Relaxed structures: Fm-3m Al(111) on Immm Na2PtO2(011)

10 cells of Al(111) on 4 of Na2PtO2(011), with [01-1] along [11-1]; the film is strained by −0.3% and −4.5% in the plane and +2.1% along its normal. The learned potential PET-MAD placed the film on the substrate, for up to three pairs of terminations. DFT then relaxed up to 6 Å on each side of the interface, with the rest of the substrate held and the rest of the film rigid, and the same atoms of each slab alone.

The interface (Al60Na40O40Pt20), relaxed in r2SCAN+rVV10:
160
Lattice="1.568 5.1972 0 -10.9758 5.1972 0 0 0 48" pbc="T T F"
Na -9.408 5.211 7.335
Na -6.272 5.211 7.335
Na -3.136 5.211 7.335
Na 0 5.211 7.335
O -3.138 1.511 7.956
O -0.002 1.511 7.956
O -7.841 6.708 7.956
O -4.706 6.708 7.956
Pt -4.707 2.682 8.56
Pt -1.571 2.682 8.56
Pt -9.411 7.879 8.56
Pt -6.275 7.879 8.56
O -6.276 3.868 9.146
O -3.14 3.868 9.146
O -0.004 3.868 9.146
O -7.844 9.065 9.146
Na -0.007 0.236 9.908
Na -7.847 5.433 9.908
Na -4.711 5.433 9.908
Na -1.575 5.433 9.908
Na -6.273 3.204 11.332
Na -3.138 3.204 11.332
Na -0.001 3.204 11.332
Na -7.841 8.401 11.332
O -7.84 4.754 12.075
O -4.704 4.754 12.075
O -1.568 4.754 12.075
O -9.408 9.951 12.075
Pt -1.568 0.749 12.653
Pt -9.408 5.946 12.653
Pt -6.272 5.946 12.653
Pt -3.136 5.946 12.653
O -3.136 1.94 13.232
O 0 1.94 13.232
O -7.84 7.137 13.232
O -4.704 7.137 13.232
Na -4.704 3.474 13.976
Na -1.568 3.474 13.976
Na -9.408 8.671 13.976
Na -6.272 8.671 13.976
Na 0 1.238 15.413
Na -7.84 6.436 15.413
Na -4.704 6.436 15.413
Na -1.568 6.436 15.413
O -4.704 2.772 16.158
O -1.568 2.772 16.158
O -9.408 7.969 16.158
O -6.272 7.969 16.158
Pt -6.272 3.964 16.736
Pt -3.136 3.964 16.736
Pt 0 3.964 16.736
Pt -7.84 9.161 16.736
O -7.84 5.156 17.315
O -4.704 5.155 17.315
O -1.568 5.155 17.315
O -9.408 10.353 17.315
Na -1.568 1.492 18.059
Na -9.408 6.689 18.059
Na -6.272 6.689 18.059
Na -3.136 6.689 18.059
Na -7.84 4.454 19.497
Na -4.704 4.454 19.497
Na -1.568 4.454 19.497
Na -9.408 9.651 19.497
O -1.568 0.79 20.241
O -9.408 5.987 20.241
O -6.272 5.987 20.241
O -3.136 5.987 20.241
Pt -3.136 1.982 20.82
Pt 0 1.982 20.82
Pt -7.84 7.179 20.82
Pt -4.704 7.179 20.82
O -4.702 3.17 21.381
O -1.566 3.156 21.419
O -9.41 8.367 21.392
O -6.272 8.369 21.378
Na -9.396 4.72 22.128
Na -6.267 4.726 22.142
Na -3.139 4.717 22.127
Na -0.005 4.703 22.186
Na -4.71 2.474 23.545
Na -6.269 7.678 23.533
Na -1.55 2.422 23.637
Na -9.396 7.649 23.556
O -6.259 4.002 24.287
O -3.067 4.058 24.276
O -7.888 9.242 24.288
O 0.001 3.998 24.417
Pt -7.831 5.196 24.856
Pt -4.694 5.213 24.85
Pt -1.573 5.188 25.017
Pt -9.385 10.367 25.02
O -6.267 6.366 25.392
O -9.377 6.371 25.467
O -3.142 6.404 25.452
O -1.56 1.072 25.936
Na 0.156 2.712 26.199
Na -3.259 2.828 26.171
Na -7.791 7.867 26.155
Na -4.746 7.887 26.151
Al 0.062 5.823 27.725
Al -7.9 4.259 28.916
Al -5.194 4.759 28.884
Al -2.503 5.309 28.855
Al -9.864 6.342 28.871
Al -9.045 8.979 28.925
Al -0.71 3.252 28.98
Al -7.128 6.849 29.005
Al -3.307 2.663 29.096
Al -4.426 7.35 29.077
Al 0.005 0.101 31.255
Al -1.838 2.153 31.326
Al 0.809 2.69 31.261
Al -6.408 3.735 31.298
Al -3.744 4.258 31.301
Al -1.072 4.786 31.266
Al -8.302 5.81 31.293
Al -5.625 6.315 31.321
Al -2.94 6.827 31.324
Al -7.511 8.415 31.286
Al -0.369 1.622 33.62
Al -4.916 3.181 33.62
Al -2.251 3.701 33.62
Al 0.415 4.22 33.62
Al -9.463 4.74 33.62
Al -6.798 5.26 33.62
Al -4.132 5.78 33.62
Al -1.467 6.299 33.62
Al -8.68 7.339 33.62
Al -6.014 7.859 33.62
Al -3.401 2.661 35.966
Al -0.735 3.181 35.966
Al -7.948 4.221 35.966
Al -5.282 4.74 35.966
Al -2.617 5.26 35.966
Al 0.049 5.78 35.966
Al -9.829 6.299 35.966
Al -7.164 6.819 35.966
Al -4.498 7.339 35.966
Al -9.045 8.898 35.966
Al -0.018 0.043 38.311
Al -1.899 2.122 38.311
Al 0.766 2.642 38.311
Al -6.446 3.681 38.311
Al -3.781 4.201 38.311
Al -1.115 4.721 38.311
Al -8.328 5.76 38.311
Al -5.662 6.28 38.311
Al -2.997 6.8 38.311
Al -7.544 8.359 38.311
Al -0.396 1.589 40.677
Al -4.944 3.148 40.677
Al -2.278 3.668 40.677
Al 0.388 4.187 40.677
Al -9.491 4.707 40.677
Al -6.825 5.227 40.677
Al -4.16 5.747 40.677
Al -1.494 6.266 40.677
Al -8.707 7.306 40.677
Al -6.041 7.825 40.677

The strained slab of Fm-3m Al(111) alone (Al60), relaxed in r2SCAN+rVV10:
60
Lattice="1.568 5.1972 0 -10.9758 5.1972 0 0 0 25.6" pbc="T T F"
Al -3.361 2.714 6.918
Al -0.695 3.232 6.92
Al -7.908 4.271 6.92
Al -5.243 4.792 6.92
Al -2.578 5.312 6.919
Al 0.089 5.832 6.921
Al -9.789 6.349 6.919
Al -7.124 6.869 6.919
Al -4.459 7.391 6.921
Al -9.005 8.947 6.918
Al -1.846 2.18 9.278
Al -6.393 3.739 9.28
Al -3.727 4.258 9.278
Al -1.061 4.778 9.278
Al -10.94 5.298 9.279
Al -8.274 5.818 9.279
Al -5.608 6.337 9.28
Al -2.943 6.857 9.278
Al -10.156 7.896 9.278
Al -7.489 8.415 9.278
Al -0.352 1.645 11.625
Al -4.899 3.204 11.625
Al -2.234 3.724 11.625
Al 0.432 4.244 11.625
Al -9.446 4.763 11.625
Al -6.781 5.283 11.625
Al -4.115 5.803 11.625
Al -1.45 6.322 11.625
Al -8.662 7.362 11.625
Al -5.997 7.882 11.625
Al -3.384 2.684 13.97
Al -0.718 3.204 13.97
Al -7.931 4.244 13.97
Al -5.265 4.763 13.97
Al -2.599 5.283 13.97
Al 0.066 5.803 13.97
Al -9.812 6.322 13.97
Al -7.147 6.842 13.97
Al -4.481 7.362 13.97
Al -9.028 8.921 13.97
Al 0 0.066 16.315
Al -1.882 2.145 16.315
Al 0.784 2.665 16.315
Al -6.429 3.704 16.315
Al -3.764 4.224 16.315
Al -1.098 4.744 16.315
Al -8.311 5.783 16.315
Al -5.645 6.303 16.315
Al -2.98 6.822 16.315
Al -7.527 8.382 16.315
Al -0.379 1.612 18.682
Al -4.926 3.171 18.682
Al -2.261 3.691 18.682
Al 0.405 4.21 18.682
Al -9.473 4.73 18.682
Al -6.808 5.25 18.682
Al -4.142 5.77 18.682
Al -1.477 6.289 18.682
Al -8.69 7.329 18.682
Al -6.024 7.848 18.682
